Relaxed surfaces of AlMn2Co3 (P-3m1)

Miller indices refer to the conventional cell with roughly a = 4.0 Å, c = 4.9 Å. A slab's termination, or an adsorbate's site, needn't be the most stable one. Unless it was free, the lattice is the bulk crystal's, which may come from another functional.

A (10-12) slab (6 Al, 18 Co and 12 Mn atoms, net moment 57.9 μB), relaxed in r2SCAN:
36
Lattice="4.0059 0 0 0 8.5002 0 0 0 24.3595" pbc="T T F"
Co 2.003 1.465 7.083
Co 2.003 4.224 7.114
Co 2.003 7.099 7.095
Mn 0 0.062 7.231
Al 0 2.838 7.238
Mn 0 5.638 7.195
Mn 2.003 2.831 9.139
Co 0 7.087 9.137
Al 2.003 0.015 9.166
Co 0 1.445 9.216
Co 0 4.25 9.185
Mn 2.003 5.69 9.157
Co 2.003 4.235 11.137
Co 2.003 1.43 11.17
Mn 0 2.861 11.216
Al 0 5.678 11.18
Co 2.003 7.113 11.2
Mn 0 8.492 11.168
Mn 2.003 5.654 13.143
Mn 2.003 0.023 13.192
Co 0 1.402 13.159
Al 2.003 2.836 13.179
Co 0 4.28 13.222
Co 0 7.085 13.19
Co 2.003 7.07 15.143
Al 0 0 15.193
Co 2.003 1.428 15.223
Mn 0 2.825 15.202
Co 2.003 4.265 15.175
Mn 0 5.684 15.221
Al 2.003 5.677 17.121
Mn 2.003 8.453 17.129
Mn 2.003 2.877 17.165
Co 0 4.291 17.245
Co 0 1.416 17.265
Co 0 7.05 17.277

A (11-20) slab (6 Al, 18 Co and 12 Mn atoms, net moment 58.3 μB), relaxed in r2SCAN:
36
Lattice="4.9104 0 0 0 6.9384 0 0 0 24.2947" pbc="T T F"
Co 0.841 2.29 7.05
Co 4.07 4.649 7.05
Co 2.455 0 7.081
Al 0 0 7.208
Mn 3.306 2.306 7.181
Mn 1.604 4.632 7.181
Mn 1.613 1.16 9.116
Co 4.06 1.164 9.15
Al 0 3.469 9.132
Co 2.455 3.469 9.141
Co 0.851 5.775 9.15
Mn 3.297 5.778 9.116
Co 2.455 0 11.135
Co 0.853 2.311 11.138
Co 4.057 4.628 11.138
Al 0 0 11.155
Mn 3.295 2.315 11.156
Mn 1.616 4.624 11.156
Mn 1.616 1.154 13.139
Al 0 3.469 13.14
Mn 3.295 5.784 13.139
Co 4.057 1.159 13.156
Co 2.455 3.469 13.16
Co 0.853 5.78 13.156
Co 0.851 2.306 15.145
Co 4.06 4.633 15.145
Al 0 0 15.162
Co 2.455 0 15.154
Mn 3.297 2.309 15.179
Mn 1.613 4.629 15.179
Mn 1.604 1.163 17.114
Al 0 3.469 17.086
Mn 3.306 5.776 17.114
Co 4.07 1.18 17.245
Co 2.455 3.469 17.214
Co 0.841 5.759 17.245

A (0001) slab (3 Al, 9 Co and 6 Mn atoms, net moment 28.8 μB), relaxed in r2SCAN with the first 6 atoms held:
18
Lattice="4.0059 0 0 -2.0029 3.4692 0 0 0 28.1567" pbc="T T F"
Co 2.003 1.156 12.05
Mn 0 2.313 12.805
Co 0 0 13.651
Mn 2.003 1.156 14.497
Co 0 2.313 15.252
Al 0 0 16.106
Co 2.003 1.156 7.236
Mn 0 2.313 7.963
Co 0 0 8.59
Mn 2.003 1.156 9.587
Co 0 2.313 10.361
Al 0 0 11.186
Co 2.003 1.156 16.976
Mn 0 2.313 17.733
Co 0 0 18.571
Mn 2.003 1.156 19.402
Co 0 2.313 20.292
Al 0 0 20.939

A (01-11) slab (4 Al, 12 Co and 8 Mn atoms, net moment 39.5 μB), relaxed in r2SCAN with the first 12 atoms held:
24
Lattice="4.0059 0 0 -2.0029 6.0123 0 0 0 24.2335" pbc="T T F"
Mn 0 0.02 9.973
Al 2.003 2.002 9.989
Mn 0 3.984 10.005
Co 0 1.971 11.427
Co 2.003 4.034 11.385
Co 0 6.009 11.406
Mn 2.003 2.022 12.807
Al 0 4.004 12.823
Mn 2.003 5.985 12.838
Co 2.003 0.024 14.218
Co 0 1.998 14.239
Co 2.003 3.973 14.26
Mn 2.003 1.972 7.126
Mn 0 4.047 7.109
Al 0 0.002 7.239
Co 0 2.03 8.506
Co 2.003 4.009 8.528
Co 0 5.992 8.562
Mn 0 4.039 15.647
Mn 2.003 1.962 15.664
Al 2.003 6.005 15.653
Co 0 2.175 17.194
Co 2.003 3.85 17.184
Co 0 5.994 17.247

A (10-13) slab (14 Al, 42 Co and 28 Mn atoms, net moment 141.8 μB), relaxed in r2SCAN:
84
Lattice="4.0059 0 0 0 23.0156 0 0 0 24.6422" pbc="T T F"
Al 0 0.039 7.235
Co 2.003 1.407 7.336
Co 0 12.878 7.491
Mn 2.003 14.391 7.548
Mn 0 2.755 7.665
Co 2.003 4.211 7.814
Co 0 15.799 7.794
Mn 0 5.628 8.194
Mn 2.003 17.193 8.199
Co 2.003 7.034 8.308
Co 0 18.581 8.316
Al 0 8.368 8.677
Al 2.003 19.893 8.693
Co 2.003 9.756 8.792
Co 0 21.227 8.819
Co 2.003 12.511 9.12
Mn 2.003 22.676 9.108
Mn 0 11.078 9.178
Co 0 1.045 9.382
Mn 2.003 2.464 9.61
Mn 0 13.997 9.57
Co 0 3.839 9.818
Co 2.003 15.371 9.784
Al 2.003 5.24 10.1
Al 0 16.771 10.096
Co 0 6.643 10.386
Co 2.003 18.167 10.401
Mn 2.003 8.014 10.561
Mn 0 19.536 10.599
Co 0 9.391 10.856
Co 2.003 20.946 10.863
Mn 2.003 10.819 11.08
Mn 0 22.325 11.126
Co 2.003 0.687 11.321
Co 0 12.204 11.278
Al 2.003 13.6 11.517
Al 0 2.098 11.59
Co 0 15.007 11.824
Co 2.003 3.511 11.867
Mn 0 4.879 12.04
Mn 2.003 16.373 12.036
Co 2.003 6.28 12.321
Co 0 17.788 12.321
Mn 0 7.682 12.602
Mn 2.003 19.204 12.606
Co 2.003 9.05 12.775
Co 0 20.569 12.818
Al 0 10.463 13.053
Al 2.003 21.977 13.125
Co 2.003 11.874 13.321
Co 0 0.357 13.364
Mn 0 13.251 13.516
Mn 2.003 1.742 13.563
Co 0 3.17 13.786
Co 2.003 14.631 13.779
Mn 0 16.04 14.044
Mn 2.003 4.547 14.081
Co 2.003 17.409 14.241
Co 0 5.918 14.256
Al 2.003 7.321 14.543
Al 0 18.806 14.546
Co 0 8.722 14.824
Co 2.003 20.205 14.859
Mn 2.003 10.097 15.032
Mn 0 21.58 15.073
Co 0 11.516 15.26
Co 2.003 0.05 15.522
Mn 0 1.483 15.464
Mn 2.003 12.9 15.535
Co 2.003 2.805 15.85
Co 0 14.35 15.824
Al 2.003 15.684 15.95
Al 0 4.192 15.965
Co 2.003 5.527 16.334
Co 0 16.995 16.326
Mn 0 6.933 16.448
Mn 2.003 18.383 16.443
Co 2.003 8.349 16.829
Co 0 19.778 16.848
Mn 0 9.806 16.977
Mn 2.003 21.186 17.094
Co 0 22.699 17.151
Co 2.003 11.154 17.306
Al 0 12.522 17.408

A (01-12) slab (6 Al, 18 Co and 12 Mn atoms, net moment 62.1 μB), relaxed in r2SCAN:
36
Lattice="4.0059 0 0 0 8.5002 0 0 0 25.5919" pbc="T T F"
Mn 2.003 1.72 6.957
Co 0 5.263 7.069
Co 2.003 4.113 7.703
Al 0 -0.001 7.809
Co 0 2.536 8.18
Mn 2.003 6.545 8.311
Co 2.003 0.437 9.036
Mn 0 4.698 9.292
Co 0 7.063 9.719
Al 2.003 2.793 9.8
Mn 0 0.959 10.4
Co 2.003 5.198 10.433
Mn 2.003 7.535 11.107
Co 0 3.264 11.17
Co 2.003 1.41 11.77
Al 0 5.676 11.829
Mn 2.003 3.792 12.448
Co 0 8.043 12.416
Mn 0 1.867 13.144
Co 2.003 6.116 13.175
Co 0 4.248 13.822
Al 2.003 8.483 13.763
Co 2.003 2.394 14.422
Mn 0 6.624 14.485
Co 0 0.461 15.159
Mn 2.003 4.7 15.192
Al 0 2.865 15.792
Co 2.003 7.095 15.873
Mn 2.003 0.961 16.3
Co 0 5.221 16.556
Mn 0 7.613 17.281
Co 2.003 3.123 17.411
Al 2.003 5.659 17.783
Co 0 1.546 17.889
Co 2.003 0.396 18.523
Mn 0 3.939 18.635
